Relaxed structures: amorphous SiO2/HfO2 with an oxide layer of 75% Ac and 25% Zr

Each slab has the added oxide between SiO2 below and HfO2 above. Learned potentials melted, quenched and relaxed it. DFT then relaxed only its middle, for up to 12 steps.

A slab (Ac6Hf24O109Si24Zr2), relaxed in r2SCAN:
165
Lattice="10.5 0 0 0 10.5 0 0 0 30" pbc="T T F"
O 6.418 1.572 5.494
O 6.151 4.342 5.52
O 4.098 6.416 5.495
O 1.29 6.825 5.539
O 9.166 7.465 5.639
O 8.534 3.008 5.667
O 7.341 9.453 5.801
O 0.769 2.7 6.066
Si 6.956 3.012 6.063
O 10.021 4.987 6.129
Si 5.498 5.743 6.127
O 6.619 6.899 6.071
O 4.811 10.078 6.059
Si 2.75 7.057 6.234
Si 6.309 0.128 6.253
Si 10.364 6.546 6.269
Si 7.791 7.989 6.354
O 2.642 0.963 6.524
Si 9.867 3.431 6.474
O 2.774 8.665 6.465
Si 3.431 10.082 6.888
Si 2.055 2.389 7.022
O 3.116 3.634 7.042
O 5.06 5.32 7.634
O 2.64 6.227 7.628
O 6.863 2.955 7.696
O 6.517 0.387 7.838
O 10.346 6.828 7.88
O 9.66 3.035 8.049
Si 3.524 4.917 7.987
O 8.091 8.083 7.961
O 3.594 10.123 8.494
O 1.585 2.335 8.58
Si 6.589 1.735 8.724
Si 9.029 7.041 8.8
O 8.13 5.674 8.974
Si 0.298 3.122 9.256
O 5.122 1.838 9.399
O 1.189 9.646 9.515
O 3.48 4.611 9.573
O 7.721 1.806 9.827
O 0.651 4.563 9.788
Si 2.821 9.629 9.839
O 9.739 7.71 10.121
O 9.264 10.249 10.202
O 5.998 4.53 10.368
Si 7.322 5.453 10.413
O 3.146 8.191 10.397
Si 10.444 9.194 10.448
O 10.232 2.209 10.54
Si 8.947 1.252 10.673
Si 4.535 1.376 10.838
O 3.254 0.387 10.855
Si 4.46 4.306 10.854
O 6.937 6.953 10.954
Ac 1.685 6.37 11.068
O 4.166 2.828 11.486
O 5.75 0.638 11.621
O 8.282 4.832 11.565
O 3.909 5.352 11.938
O 0.509 8.984 11.936
O 8.368 1.122 12.198
Si 6.996 7.607 12.433
O 7.37 9.178 12.374
Si 7.015 0.256 12.522
O 0.074 5.225 12.836
Si 8.982 5.308 12.959
O 8.341 6.903 13.223
O 5.721 7.33 13.337
O 2.458 7.234 13.41
Zr 4.077 6.202 13.854
Zr 1.274 9.197 13.866
O 6.63 0.599 14.035
Ac 0.812 2.997 14.13
O 8.516 4.555 14.298
O 5.232 4.258 14.398
O 0.841 0.517 14.586
O 3.169 2.135 14.716
O 2.747 4.636 14.739
O 0.025 8.057 14.847
Si 3.94 3.522 15.056
Hf 8.616 7.556 15.344
O 2.605 9.048 15.329
Si 6.819 0.12 15.552
O 7.996 9.44 15.708
O 4.173 6.759 15.846
O 5.437 9.897 16.019
O 6.925 6.794 16.075
O 10.229 3.259 16.216
Ac 7.196 3.959 16.208
O 7.319 1.354 16.426
Ac 2.958 0.413 16.609
O 4.553 3.183 16.58
Ac 1.81 7.085 16.56
Hf 5.428 8.008 16.751
O 9.521 6.911 16.95
O 2.087 4.319 17.469
Ac 9.366 0.269 17.613
O 3.745 8.575 17.806
O 0.944 9.167 17.897
Hf 0.21 3.475 18.07
O 8.8 2.65 18.345
Hf 3.672 3.639 18.338
O 1.008 1.644 18.356
O 7.724 5.263 18.487
O 6.216 8.455 18.607
O 4.868 5.125 18.753
O 0.251 5.423 18.777
O 3.576 1.717 18.909
Hf 9.097 6.679 18.914
O 9.117 8.751 19.12
O 7.916 0.483 19.791
O 2.401 7.281 19.785
Hf 4.137 8.669 19.772
Hf 0.826 8.898 19.821
Hf 6.377 5.487 19.974
O 2.571 10.027 20.032
O 2.304 3.685 20.085
Hf 1.994 1.494 20.154
Hf 8.233 2.401 20.222
Hf 7.262 9.073 20.223
Hf 1.567 5.562 20.282
O 7.681 7.026 20.386
O 0.199 0.188 20.521
O 10.127 3.335 20.513
O 6.595 3.537 20.497
O 5.385 10.085 20.524
O 0.01 7.034 20.564
O 5.079 7.057 20.595
O 3.664 1.776 22.142
O 8.914 1.776 22.145
O 3.664 5.278 22.142
O 8.914 5.277 22.144
O 3.664 8.776 22.141
O 8.914 8.774 22.144
O 0.941 1.773 22.344
O 6.193 1.775 22.34
O 0.941 5.273 22.342
O 6.193 5.274 22.339
O 0.942 8.773 22.341
O 6.192 8.775 22.338
Hf 5.081 0.026 22.626
Hf 10.331 0.021 22.629
Hf 5.08 3.526 22.625
Hf 10.329 3.522 22.63
Hf 5.08 7.025 22.624
Hf 10.329 7.022 22.629
Hf 2.417 1.772 23.729
Hf 7.666 1.774 23.729
Hf 2.417 5.272 23.729
Hf 7.666 5.274 23.729
Hf 2.418 8.771 23.728
Hf 7.665 8.774 23.728
O 3.714 0.024 24.098
O 8.963 0.023 24.102
O 3.712 3.525 24.097
O 8.962 3.526 24.103
O 3.713 7.025 24.1
O 8.963 7.025 24.104
O 1.272 0.021 24.154
O 6.521 0.025 24.151
O 1.272 3.523 24.157
O 6.521 3.526 24.153
O 1.273 7.022 24.154
O 6.522 7.025 24.151

A slab (Ac6Hf24O109Si24Zr2), relaxed in r2SCAN:
165
Lattice="10.5 0 0 0 10.5 0 0 0 30" pbc="T T F"
O 2.559 4.74 5.431
O 4.433 6.752 5.444
O 5.259 4.156 5.5
O 10.474 4.151 5.767
Si 4.066 5.213 5.878
O 2.59 8.597 5.877
O 5.133 9.379 5.94
O 5.955 1.586 5.985
O 7.864 3.404 6.178
O 10.284 9.016 6.155
Si 4.122 8.143 6.283
Si 6.244 3.152 6.364
Si 1.242 4.993 6.382
O 0.971 6.608 6.413
O 7.634 10.082 6.441
Si 6.064 0.06 6.599
Si 1.165 8.214 6.585
Si 9.262 3.897 6.842
Si 8.955 9.348 7.081
O 3.843 5.244 7.477
O 9.126 5.378 7.484
O 8.441 7.936 7.655
O 5.896 3.523 7.91
O 1.379 4.453 7.934
O 4.256 7.725 7.882
O 5.434 0.229 8.098
O 9.848 2.943 8.057
O 1.408 8.662 8.118
O 6.817 6.023 8.258
Si 8.358 6.497 8.334
O 9.446 10.3 8.295
Si 3.867 6.323 8.671
Si 0.545 3.571 9.031
Si 6.134 4.733 8.972
O 1.52 2.352 9.403
O 2.493 6.693 9.413
Si 5.821 0.422 9.671
O 4.893 5.545 9.698
Si 1.949 8.456 9.683
Si 8.963 0.09 9.834
O 7.447 0.747 9.832
O 8.802 6.385 9.887
O 1.836 10.15 9.87
O 7.28 4.231 10.069
O 4.762 1.573 10.182
Si 1.291 1.042 10.328
O 10.19 4.239 10.254
O 5.599 9.575 10.545
O 10.147 1.011 10.562
Si 8.716 4.925 10.63
O 0.743 7.884 10.662
O 8.924 9.216 10.713
O 3.256 8.422 10.821
O 3.458 3.849 11.091
Si 3.782 2.326 11.267
O 2.307 1.511 11.598
Si 10.035 8.414 11.605
Si 4.585 8.887 11.631
Ac 2.666 5.978 11.978
O 8.47 4.929 12.205
O 5.108 7.658 12.513
O 4.715 2.165 12.641
O 9.578 7.212 12.556
O 0.165 9.525 12.677
O 4.218 10.069 12.711
O 0.857 4.618 13.06
Ac 6.423 4.193 13.405
Si 4.533 0.851 13.634
O 4.032 4.995 13.749
Zr 9.945 5.553 13.877
Ac 1.066 1.827 13.973
O 1.211 7.493 14.195
Si 0.242 8.819 14.172
O 8.745 3.641 14.337
O 5.842 0.69 14.538
O 3.272 1.21 14.584
Ac 6.441 8.644 14.83
O 9.259 8.624 14.847
O 9.016 1.009 14.944
O 0.921 9.971 15.138
O 6.782 5.936 15.164
Si 3.681 4.533 15.252
Si 8.913 2.527 15.506
O 2.269 3.818 15.46
O 5.015 3.662 15.742
O 10.483 5.411 15.822
O 10.456 2.619 16.074
O 4.417 9.27 16.113
O 3.903 5.837 16.264
Ac 2.5 8.023 16.36
Zr 9.346 10.014 16.456
O 7.772 2.744 16.615
O 7.533 9.56 16.689
Ac 4.527 1.157 16.767
Hf 5.876 5.386 16.799
Hf 0.893 4.136 17.06
O 0.138 8.677 17.434
O 2.428 2.913 17.948
O 5.859 7 17.954
O 1.57 5.79 18.239
O 9.236 0.822 18.341
O 6.452 4.239 18.367
O 9.817 3.611 18.5
O 6.221 1.438 18.601
Hf 7.981 2.586 18.598
O 2.741 0.39 18.781
Hf 0.398 7.487 18.971
O 9.382 6.268 19.077
O 2.531 7.855 19.235
Hf 6.107 7.784 19.718
Hf 2.577 2.399 19.796
O 7.402 9.293 19.877
O 4.024 4.022 20.022
Hf 2.651 5.615 20.053
O 4.719 9.253 20.112
Hf 9.686 0.167 20.164
Hf 6.083 0.331 20.218
Hf 9.838 4.755 20.19
O 0.488 9.145 20.204
Hf 2.669 9.627 20.203
O 1.332 3.971 20.277
Hf 6.063 4.719 20.297
O 7.927 3.829 20.367
O 0.821 1.288 20.64
O 7.252 6.418 20.599
O 4.552 6.457 20.618
O 4.253 1.33 20.734
O 7.927 1.254 20.684
O 0.84 6.394 20.769
O 2.574 0.003 22.33
O 6.072 0.003 22.33
O 9.575 0.003 22.33
O 2.572 5.254 22.328
O 6.073 5.254 22.329
O 9.574 5.254 22.327
O 2.573 2.528 22.522
O 6.073 2.529 22.524
O 9.571 2.529 22.522
O 2.572 7.78 22.52
O 6.073 7.78 22.523
O 9.573 7.78 22.522
Hf 0.821 1.414 22.812
Hf 4.322 1.414 22.813
Hf 7.822 1.414 22.813
Hf 0.822 6.664 22.811
Hf 4.322 6.665 22.811
Hf 7.822 6.665 22.811
Hf 2.573 4 23.911
Hf 6.073 4.001 23.912
Hf 9.573 4.001 23.912
Hf 2.573 9.25 23.912
Hf 9.574 9.25 23.913
Hf 6.074 9.25 23.913
O 0.824 0.045 24.287
O 4.323 0.044 24.288
O 7.823 0.043 24.287
O 0.822 2.853 24.335
O 4.323 2.853 24.338
O 7.822 2.852 24.34
O 0.822 5.295 24.285
O 4.322 5.294 24.285
O 7.825 5.294 24.285
O 0.823 8.102 24.336
O 4.322 8.102 24.337
O 7.823 8.102 24.339

A slab (Ac6Hf24O109Si24Zr2), relaxed in r2SCAN:
165
Lattice="10.5 0 0 0 10.5 0 0 0 30" pbc="T T F"
O 8.712 0.802 5.463
O 3.571 0.845 5.63
O 0.924 1.578 5.577
O 3.072 6.178 5.619
O 9.361 3.34 5.705
O 2.744 3.464 5.718
O 8.337 8.736 5.904
O 6.132 10.405 5.861
Si 9.87 1.815 6.042
O 0.664 5.128 6.026
Si 2.43 1.911 6.147
O 8.807 6.131 6.114
O 4.128 8.732 6.088
Si 7.721 10.218 6.206
Si 2.249 4.91 6.267
Si 9.651 4.77 6.448
Si 4.583 10.281 6.388
Si 3.612 7.319 6.675
Si 8.448 7.494 6.944
O 9.931 1.533 7.646
O 4.711 6.505 7.553
O 7.008 7.413 7.638
O 2.352 7.602 7.684
O 2.51 1.845 7.774
O 7.852 10.403 7.819
O 2.392 4.998 7.892
O 4.439 0.126 7.991
O 9.295 4.494 8.021
O 9.434 7.773 8.222
O 7.606 2.42 8.315
O 6.715 4.896 8.403
Si 6.062 6.389 8.413
Si 8.604 1.15 8.5
Si 2.115 6.365 8.723
Si 3.667 1.329 8.792
Si 7.96 3.932 8.773
O 4.771 2.489 9.168
O 0.644 6.36 9.292
Si 10.078 7.5 9.645
O 9.201 0.766 9.925
O 3.126 6.492 9.953
O 6.042 6.846 9.955
O 2.808 0.94 10.123
O 0.004 8.946 10.148
O 7.426 3.644 10.33
Si 5.956 2.571 10.412
O 6.492 1.098 10.678
Ac 6.405 9.238 10.746
O 9.311 6.755 10.88
Si 9.854 10.195 10.991
Si 1.958 1.24 11.54
O 1.198 2.73 11.65
Si 3.046 6.682 11.567
O 0.679 0.251 11.691
O 5.404 3.274 11.748
O 1.442 6.514 11.92
O 3.593 8.207 11.872
O 8.582 9.762 11.876
O 9.96 4.614 12.07
Ac 6.532 5.474 12.086
Si 10.376 6.16 12.053
O 3.955 5.59 12.292
O 2.973 1.231 12.743
Si 0.094 3.258 12.808
O 5.951 7.615 12.751
O 5.38 9.986 12.9
O 9.343 2.312 13.143
Si 4.662 8.551 13.116
O 9.898 6.921 13.367
Ac 3.517 3.39 13.495
Ac 7.412 0.95 13.626
O 0.995 3.791 14.06
O 3.8 8.226 14.449
O 7.64 5.911 14.507
Si 8.965 6.921 14.666
O 5.939 2.43 14.922
O 8.6 8.442 15.003
O 3.352 5.642 15.205
Si 3.299 7.194 15.617
O 0.616 0.963 15.948
O 3.219 2.747 15.877
O 9.651 6.204 15.939
O 8.296 0.636 16.1
O 4.056 0.045 16.239
O 1.77 7.42 16.22
O 6.266 9.134 16.303
O 9.135 3.611 16.355
Ac 1.3 4.793 16.371
Zr 7.802 5.09 16.418
Hf 5.184 2.65 16.713
Hf 8.178 9.296 16.742
Zr 2.366 1.08 16.845
O 5.883 4.517 16.943
O 4.209 7.728 16.889
Si 4.8 9.284 16.923
Hf 9.65 1.855 16.959
O 0.95 2.453 17.968
O 7.824 6.249 18.009
Hf 1.08 8.006 18.027
O 9.876 9.032 18.033
O 2.121 9.769 18.107
O 3.723 2.041 18.156
O 6.317 2.172 18.392
O 2.817 5.609 18.547
O 4.765 9.543 18.549
O 7.535 9.631 18.61
O 0.184 6.134 18.671
O 9.101 2.149 18.941
Ac 5.316 5.908 19.119
Hf 0.526 2.332 19.947
Hf 8.767 6.075 19.872
O 2.011 7.835 19.859
Hf 7.394 2.428 19.973
O 7.543 4.475 19.998
Hf 9.03 9.467 20.033
Hf 3.077 9.578 19.971
Hf 3.73 2.375 20.074
Hf 1.606 5.633 20.068
Hf 6.149 9.446 20.076
O 2.149 0.962 20.192
O 2.127 3.638 20.214
O 7.411 7.741 20.214
O 4.895 3.957 20.518
O 10.265 4.349 20.519
O 4.688 8.021 20.543
O 4.707 0.526 20.583
O 7.421 0.451 20.635
O 10.161 0.525 20.576
O 9.95 7.704 20.586
O 3.447 2.407 22.174
O 8.701 2.425 22.174
O 3.452 5.896 22.18
O 8.704 5.925 22.173
O 3.446 9.419 22.183
O 8.698 9.414 22.182
O 0.724 2.418 22.376
O 5.976 2.416 22.362
O 0.731 5.919 22.373
O 5.977 5.912 22.363
O 0.725 9.416 22.388
O 5.971 9.417 22.378
Hf 4.855 0.668 22.664
Hf 10.112 0.668 22.666
Hf 4.856 4.163 22.658
Hf 10.111 4.171 22.66
Hf 4.863 7.662 22.662
Hf 10.111 7.666 22.671
Hf 2.195 2.414 23.763
Hf 7.44 2.42 23.754
Hf 2.195 5.91 23.765
Hf 7.445 5.916 23.755
Hf 2.196 9.414 23.772
Hf 7.443 9.418 23.762
O 3.486 0.667 24.14
O 8.731 0.674 24.128
O 3.485 4.154 24.134
O 8.732 4.175 24.125
O 3.487 7.658 24.128
O 8.735 7.667 24.138
O 1.045 0.669 24.197
O 6.293 0.673 24.187
O 1.042 4.168 24.192
O 6.29 4.167 24.184
O 1.047 7.66 24.202
O 6.296 7.664 24.186

A slab (Ac6Hf24O109Si24Zr2), relaxed in r2SCAN:
165
Lattice="10.5 0 0 0 10.5 0 0 0 30" pbc="T T F"
O 4.519 5.859 5.337
O 4.384 8.617 5.439
O 6.736 7.377 5.476
O 4.951 3.143 5.672
O 8.844 5.83 5.815
O 5.227 0.574 5.874
Si 5.155 7.275 5.86
O 8.979 3.137 6.013
O 2.621 10.382 6.126
O 0.638 4.596 6.271
Si 4.517 4.554 6.328
Si 4.161 9.939 6.346
Si 8.043 7.101 6.411
O 8.569 0.456 6.52
Si 9.541 4.578 6.53
O 9.036 8.365 6.473
O 1.422 2.11 6.581
Si 5.426 1.963 6.689
Si 8.461 1.982 7.035
O 3.075 4.313 7.022
Si 1.624 3.633 7.135
Si 1.598 0.597 7.162
O 6.899 2.22 7.254
Si 9.264 9.726 7.31
O 5.689 4.797 7.435
O 0.322 10.137 7.354
O 5.017 7.252 7.487
O 7.51 6.721 7.909
O 4.508 1.939 8.043
O 4.37 9.854 7.985
O 9.303 4.631 8.164
Si 6.006 6.187 8.207
O 9.339 2.092 8.417
O 2.257 0.732 8.64
O 1.1 3.578 8.688
Si 3.866 0.668 8.826
O 8.564 9.489 8.777
Si 10.008 3.449 9.049
O 5.745 6.008 9.777
O 6.676 10.486 10.21
Si 8.166 9.842 10.312
O 4.147 0.549 10.383
O 9.907 3.563 10.62
O 4.417 3.842 10.946
Si 5.369 5.174 11.082
O 9.245 0.202 11.209
O 8.041 8.502 11.241
Si 5.432 0.032 11.282
Ac 0.941 1.583 11.629
O 6.672 4.863 11.95
Ac 0.001 5.718 11.927
O 1.922 4.233 11.953
O 4.23 5.921 12.063
O 5.218 9.215 12.14
O 5.727 1.31 12.238
Si 3.475 4.392 12.199
O 1.959 10.07 12.166
O 0.098 8.162 12.25
Si 1.315 8.925 13.045
Zr 8.808 9.209 12.952
O 8.827 4.825 13.262
Si 7.27 4.409 13.41
O 3.962 3.829 13.633
Si 6.459 1.362 13.661
O 7.091 2.854 13.76
O 2.293 7.903 13.81
O 7.569 0.183 13.851
O 0.998 1.755 13.97
Ac 5.244 7.756 14.002
O 8.046 7.787 14.04
O 0.195 9.758 14.117
O 0.196 6.329 14.376
O 6.77 5.395 14.611
O 5.271 1.203 14.796
Si 0.465 0.671 15.007
Si 3.601 4.39 15.128
Hf 8.826 6.094 15.078
O 3.873 5.996 15.271
O 2.02 4.402 15.399
Zr 1.783 6.631 15.577
O 9.675 1.153 15.804
O 9.031 4.347 16.014
O 4.462 3.431 16.136
O 5.883 8.988 16.067
Si 5.126 1.924 16.242
O 1.508 0.296 16.253
O 2.994 8.65 16.268
O 0.56 8.299 16.704
O 6.608 2.068 16.829
O 8.459 6.898 16.901
Ac 7.921 10.459 16.88
Si 1.724 9.369 17.006
Ac 0.406 3.333 17.088
O 0.769 5.878 17.126
O 4.208 1.083 17.32
Hf 4.619 9.236 17.466
Ac 7.268 4.34 17.591
Hf 9.969 7.098 18.152
O 4.273 7.53 18.385
O 8.936 2.433 18.45
O 9.345 9.29 18.456
O 2.169 9.373 18.625
O 2.391 3.892 18.732
O 5.998 9.913 18.743
O 9.329 5.106 18.913
O 5.32 3.608 19.023
Hf 3.675 2.286 19.084
O 1.846 1.473 19.168
O 1.299 6.359 19.734
Hf 2.963 7.521 19.809
O 6.89 5.856 20.008
O 9.232 7.363 20.058
O 7.675 0.709 20.426
O 4.051 0.78 20.356
Hf 9.052 2.202 20.362
Hf 9.149 9.422 20.392
Hf 1.876 0.058 20.517
Hf 1.975 4.633 20.465
O 10.369 0.684 20.586
Hf 5.433 4.702 20.637
O 3.772 5.863 20.593
Hf 5.889 10.305 20.648
Hf 8.727 5.586 20.697
O 3.68 3.38 21.021
O 7.503 3.585 21.025
O 0.139 3.691 20.971
O 0.611 8.893 20.968
O 3.727 8.895 21
O 7.233 8.803 21.062
O 2.067 1.862 22.642
O 5.559 1.86 22.644
O 9.054 1.86 22.644
O 2.063 7.118 22.617
O 5.556 7.114 22.622
O 9.055 7.115 22.618
O 2.063 4.389 22.827
O 5.559 4.386 22.838
O 9.059 4.386 22.833
O 2.066 9.645 22.816
O 5.568 9.643 22.819
O 9.063 9.644 22.817
Hf 0.312 3.274 23.125
Hf 3.81 3.271 23.13
Hf 7.308 3.272 23.131
Hf 0.314 8.529 23.096
Hf 3.815 8.526 23.097
Hf 7.314 8.525 23.1
Hf 2.066 0.605 24.22
Hf 5.566 0.604 24.223
Hf 9.064 0.604 24.221
Hf 2.062 5.867 24.206
Hf 5.559 5.867 24.213
Hf 9.061 5.866 24.209
O 0.313 1.9 24.595
O 3.813 1.899 24.604
O 7.308 1.901 24.605
O 0.313 4.719 24.642
O 3.808 4.716 24.65
O 7.311 4.719 24.648
O 0.31 7.158 24.568
O 3.808 7.158 24.575
O 7.308 7.159 24.576
O 0.315 9.956 24.634
O 3.817 9.955 24.634
O 7.318 9.956 24.639

A slab (Ac6Hf24O109Si24Zr2), relaxed in r2SCAN:
165
Lattice="10.5 0 0 0 10.5 0 0 0 30" pbc="T T F"
O 10.41 6.859 5.444
O 7.79 6.24 5.454
O 4.939 6.402 5.506
O 6.233 4.165 5.679
O 9.533 4.225 5.784
O 2.525 7.428 5.829
O 0.733 9.463 5.815
O 2.498 0.951 5.994
Si 6.339 5.727 6.009
Si 9.263 5.832 6.036
O 10.414 1.648 6.1
O 7.831 2.153 6.076
O 5.089 1.95 6.238
Si 0.988 7.881 6.164
Si 1.001 0.464 6.442
Si 6.422 2.822 6.546
Si 9.294 2.764 6.51
Si 3.802 6.824 6.621
Si 3.625 1.691 6.905
O 2.949 3.075 7.392
O 6.349 5.993 7.616
O 4.55 7.909 7.586
O 3.467 5.588 7.654
O 9.305 6.053 7.661
O 0.857 7.606 7.767
O 0.977 0.293 8.048
O 1.061 4.887 8.003
O 3.947 0.714 8.139
O 9.174 3.035 8.133
O 6.599 3.22 8.133
O 7.126 8.416 8.091
Si 2.572 4.368 8.266
Si 5.906 7.375 8.321
Si 0.24 6.236 8.396
O 9.079 9.995 8.779
O 6.504 0.295 8.884
Si 7.905 3.385 9.111
Si 7.565 9.588 9.11
Si 0.104 10.387 9.307
Si 4.926 0.557 9.405
O 3.038 4.273 9.772
O 5.656 7.136 9.915
O 8.512 4.641 10.013
O 0.196 6.557 9.972
O 1.203 9.452 10.126
O 10.377 1.231 10.189
O 4.138 9.774 10.201
O 4.848 1.809 10.356
O 7.415 2.533 10.422
O 7.318 9.019 10.656
Si 2.621 9.899 10.874
O 2.377 0.997 11.133
Si 6.201 7.981 11.156
Si 0.929 1.72 11.291
Si 2.55 4.303 11.298
O 1.277 3.281 11.357
Si 0.394 6.388 11.583
Zr 5.793 2.965 11.701
Si 8.495 4.47 11.684
O 1.863 5.679 11.759
O 9.578 5.625 12.125
O 3.819 3.844 12.164
O 6.959 4.648 12.167
O 2.701 9.194 12.311
O 9.082 3.169 12.539
O 0.553 7.723 12.469
O 5.773 7.674 12.581
O 0.418 1.321 12.754
O 5.522 1.956 13.307
Si 1.677 8.486 13.396
Si 9.827 2.22 13.621
Ac 2.916 2.153 13.948
O 2.593 7.526 14.323
O 0.887 9.571 14.306
O 8.876 1.147 14.355
O 0.327 2.91 14.697
Ac 5.002 6.604 14.72
O 8.345 8.773 14.718
O 2.929 4.168 15.023
O 5.605 9.088 15.353
Ac 6.641 1.705 15.536
Hf 9.735 9.971 15.489
O 5.729 4.249 15.701
Si 7.109 8.684 15.796
O 4.082 1.834 16.036
O 8.331 3.363 16.157
O 6.979 7.12 16.252
Hf 4.062 3.848 16.593
Ac 1.56 6.982 16.556
Zr 10.124 3.093 16.692
O 7.703 9.928 16.767
O 0.114 8.915 16.879
O 10.117 0.991 16.969
O 0.266 5.023 17.079
O 3.866 5.851 17.064
Ac 7.343 5.171 17.753
Ac 3.985 0.046 17.921
O 6.176 1.29 18.183
O 1.964 1.205 18.351
O 5.186 3.747 18.455
O 2.109 8.953 18.502
Hf 0.512 10.285 18.553
O 9.415 3.532 18.656
O 2.247 3.841 18.734
O 5.733 9.034 18.684
O 2.027 6.337 18.859
Hf 7.313 10.197 18.876
O 9.101 6.391 19.01
O 9.164 9.459 18.982
Hf 0.325 5.164 19.235
O 5.756 6.247 19.244
Hf 3.873 5.285 19.25
O 3.991 1.419 20.009
O 0.204 1.288 20.073
Hf 2.153 2.36 20.077
Hf 5.694 2.534 20.075
O 7.539 1.182 20.276
Hf 2.142 7.853 20.296
Hf 5.449 7.874 20.329
Hf 9.334 7.909 20.306
Hf 9.098 2.485 20.361
O 7.369 3.759 20.638
O 3.99 3.859 20.741
O 0.43 6.628 20.686
O 3.769 6.641 20.689
O 7.379 8.764 20.677
O 3.85 9.119 20.712
O 0.502 9.157 20.657
O 0.412 3.802 20.752
O 2.159 2.663 22.384
O 5.657 2.662 22.384
O 9.158 2.663 22.385
O 2.156 7.913 22.385
O 5.659 7.913 22.387
O 9.158 7.913 22.387
O 2.162 5.188 22.577
O 5.658 5.188 22.58
O 9.159 5.186 22.584
O 2.159 10.438 22.58
O 5.661 10.437 22.579
O 9.158 10.437 22.584
Hf 0.41 4.074 22.868
Hf 3.909 4.074 22.869
Hf 7.407 4.074 22.869
Hf 0.409 9.323 22.872
Hf 3.909 9.325 22.869
Hf 7.408 9.324 22.873
Hf 2.16 1.41 23.967
Hf 5.66 1.409 23.967
Hf 9.159 1.409 23.969
Hf 2.16 6.658 23.967
Hf 5.658 6.659 23.97
Hf 9.16 6.658 23.97
O 0.41 2.7 24.338
O 3.909 2.702 24.34
O 7.405 2.701 24.339
O 0.409 7.948 24.342
O 3.905 7.952 24.339
O 7.408 7.951 24.345
O 0.41 0.261 24.394
O 3.91 0.262 24.394
O 7.408 0.261 24.398
O 0.412 5.509 24.393
O 3.91 5.511 24.396
O 7.407 5.512 24.393
